Relaxed crystal structures

Bi2GaSe4 (R-3m), relaxed in optB88-vdW:
{"group": "R-3m", "cell": {"a": 4.151, "c": 38.314}, "sites": [["Bi", "6c", 0, 0, 0.4247], ["Ga", "3a", 0, 0, 0], ["Se", "6c", 0, 0, 0.1331], ["Se", "6c", 0, 0, 0.2938]]}

Bi2InSe4 (R-3m), relaxed in optB88-vdW:
{"group": "R-3m", "cell": {"a": 4.222, "c": 38.678}, "sites": [["Bi", "6c", 0, 0, 0.4272], ["In", "3a", 0, 0, 0], ["Se", "6c", 0, 0, 0.1339], ["Se", "6c", 0, 0, 0.2905]]}
